Relaxed surfaces of Fe2MgPtO6 (R3)

Miller indices refer to the conventional cell with roughly a = 5.1 Å, c = 13.9 Å. A slab's termination, or an adsorbate's site, needn't be the most stable one. Unless it was free, the lattice is the bulk crystal's, which may come from another functional.

A (0001) slab (6 Fe, 3 Mg, 18 O and 3 Pt atoms), relaxed in r2SCAN+U with the first 10 atoms held:
30
Lattice="5.1113 0 0 -2.5556 4.4265 0 0 0 27.5071" pbc="T T F"
Fe 0 2.951 11.781
O 1.571 0.001 12.573
O 4.325 1.36 12.573
O 1.771 3.065 12.573
Pt 2.556 1.476 13.579
Fe 0 0 13.961
O 3.365 0.166 14.862
O 1.017 1.429 14.862
O 3.285 2.831 14.862
Mg 0 2.951 15.726
Fe 0 0 7.705
O 1.81 0.053 7.915
O 4.16 1.541 7.915
O 1.697 2.832 7.915
Pt 0 2.951 8.971
Fe 2.556 1.476 9.217
O 0.821 1.6 10.193
O -1.581 2.916 10.193
O 0.76 4.338 10.193
Mg 0 0 11.16
Fe 2.556 1.476 16.436
O -0.798 1.563 17.202
O 1.601 2.954 17.202
O -0.803 4.336 17.202
Pt 0 0 18.289
Fe 0 2.951 18.567
O 0.696 1.416 19.483
O -1.677 3.116 19.483
O 0.981 4.321 19.483
Mg 2.556 1.476 19.8

A (01-12) slab (6 Fe, 3 Mg, 18 O and 3 Pt atoms), relaxed in r2SCAN+U with the first 10 atoms held:
30
Lattice="5.1113 0 0 0 5.4832 0 0 0 24.0825" pbc="T T F"
O 3.285 1.255 10.891
O 4.325 4.017 10.898
Mg 0 2.047 11.254
Pt 2.556 4.927 11.343
O 1.571 3.286 12.044
O 1.017 0.501 12.072
Fe 0 4.455 12.792
Fe 2.556 1.824 12.862
O 3.365 5.304 13.137
O 4.327 2.552 13.192
O 1.773 0.868 7.261
O 0.792 3.591 7.258
Mg 2.498 4.462 7.604
Pt 0.085 1.815 7.675
O 4.129 0.16 8.248
O 3.6 2.918 8.31
Fe 2.624 1.358 8.976
Fe 0.008 4.221 9.066
O 0.82 2.201 9.417
O 1.772 4.94 9.509
O 1.746 1.656 14.608
O 0.746 4.361 14.628
Mg 2.63 5.124 15.001
Pt 5.087 2.557 15.12
O 4.132 0.918 15.883
O 3.558 3.573 15.923
Fe 2.402 2.003 16.436
Fe 0.195 4.92 16.475
O 1.751 0.29 16.894
O 0.816 3.032 16.892

A (10-14) slab (8 Fe, 4 Mg, 24 O and 4 Pt atoms, net moment 2 μB), relaxed in r2SCAN+U with the first 18 atoms held:
40
Lattice="5.1113 0 0 0 7.496 0 0 0 25.1901" pbc="T T F"
O 0.809 3.158 10.668
O 4.327 6.96 10.683
Pt 0 1.336 10.871
Mg 0 4.983 11
Fe 2.556 6.562 11.377
Fe 2.556 2.733 11.48
O 1.769 0.806 11.734
O 3.285 4.545 11.754
O 4.127 1.876 12.572
O 1.017 5.649 12.618
O 1.771 2.949 13.412
O 3.365 6.643 13.397
Pt 2.556 4.821 13.6
Mg 2.556 0.972 13.729
Fe 0 2.551 14.106
Fe 0 6.218 14.209
O 0.729 0.534 14.483
O 4.325 4.292 14.463
O 1.022 5.973 7.2
O 1.914 3.317 7.955
Pt 2.571 5.251 8.019
O 3.38 7.109 7.963
Mg 2.547 1.329 8.421
Fe 5.104 6.667 8.673
Fe 0.25 3.145 8.772
O 0.649 1.095 8.944
O 4.361 4.725 8.91
O 3.578 2.156 9.889
O 1.539 5.948 9.888
O 3.587 1.739 15.331
O 1.518 5.338 15.287
O 4.337 6.432 16.18
O 0.822 2.638 16.308
Pt 5.084 0.82 16.364
Mg 4.935 4.394 16.401
Fe 2.56 6.031 16.757
Fe 2.683 2.356 16.988
O 1.63 0.09 17.205
O 3.12 4.226 17.255
O 4.003 1.351 17.911

A (10-17) slab (12 Fe, 6 Mg, 36 O and 6 Pt atoms, net moment 1.5 μB), relaxed in r2SCAN+U with the first 25 atoms held:
60
Lattice="5.1113 0 0 -2.5556 11.3153 0 0 0 25.5501" pbc="T T F"
O 1.017 5.492 10.776
O 1.769 0.579 11.086
Mg 2.556 8.496 11.174
Fe 0 10.119 11.159
O 3.365 6.645 11.292
O 4.127 1.82 11.641
Pt 2.556 4.926 11.928
O 0.729 8.253 12.011
O 1.771 3.063 12.197
Fe 0 6.428 12.182
O -1.539 9.532 12.584
O -0.786 4.62 12.894
Mg 2.556 1.221 12.982
Fe 0 2.844 12.967
O 0.809 10.685 13.099
O 1.571 5.86 13.449
Pt 0 8.966 13.736
O 0.729 0.978 13.819
O -0.785 7.104 14.005
Fe 2.556 10.469 13.99
O 3.573 2.258 14.391
O 1.769 8.66 14.702
Mg 0 5.262 14.79
Fe 2.556 6.885 14.774
O 0.809 3.41 14.907
O -1.589 8.525 7.292
O 0.756 9.721 7.722
Mg 2.526 0.117 8.071
O 1.666 5.269 8.188
O 0.652 0.035 8.385
Pt -0.105 8.024 8.36
Fe 2.472 9.574 8.499
O -0.826 6.25 8.701
O 3.495 1.461 9.008
Mg 0.074 4.48 9.312
O 1.707 7.774 9.33
Fe 2.534 6.035 9.395
O 0.81 2.646 9.54
O -0.956 9.062 9.804
Pt -0.022 0.916 10.053
O 3.301 4.242 10.197
Fe 2.52 2.406 10.366
O 1.754 10.332 10.385
O -1.023 9.913 15.258
Pt 0.013 1.706 15.537
O 3.257 5.064 15.566
O 1.799 11.164 15.907
Fe 2.567 3.15 15.997
O 0.983 6.394 16.197
O 1.742 1.289 16.542
Mg 2.334 9.321 16.516
Fe 0.011 10.918 16.495
O 3.32 7.698 16.827
O 4.196 2.666 17.048
Pt 2.555 5.942 17.415
Fe -0.013 7.446 17.448
O 0.567 9.262 17.472
O 1.841 4.075 17.673
Fe -0.032 4.115 17.886
O -0.765 5.832 18.38
